Relaxed structures: P63/mmc Ti(0001) on R-3m NiCl2(0001)

4 cells of Ti(0001) on 3 of NiCl2(0001), with [2-1-10] along [01-10]; the film is strained by +1.8% and +1.8% in the plane and −1.1% along its normal. The learned potential PET-MAD placed the film on the substrate, for up to three pairs of terminations. DFT then relaxed up to 6 Å on each side of the interface, with the rest of the substrate held and the rest of the film rigid, and the same atoms of each slab alone.

The strained slab of P63/mmc Ti(0001) alone (Ti20), relaxed in r2SCAN+rVV10:
20
Lattice="0 5.9685 0 -5.1689 -2.9843 0 0 0 22.4" pbc="T T F"
Ti -3.383 0.987 6.752
Ti -0.801 2.477 6.751
Ti -3.384 3.97 6.751
Ti -0.8 5.465 6.752
Ti -4.249 -0.513 8.869
Ti -1.665 0.979 8.871
Ti -4.25 2.471 8.87
Ti -1.665 3.963 8.869
Ti -3.386 0.98 11.2
Ti -0.801 2.472 11.2
Ti -3.386 3.965 11.2
Ti -0.801 5.457 11.2
Ti -4.25 -0.515 13.535
Ti -1.665 0.977 13.535
Ti -4.25 2.469 13.535
Ti -1.665 3.961 13.535
Ti -3.397 0.973 15.678
Ti -0.813 2.465 15.678
Ti -3.397 3.957 15.678
Ti -0.813 5.449 15.678
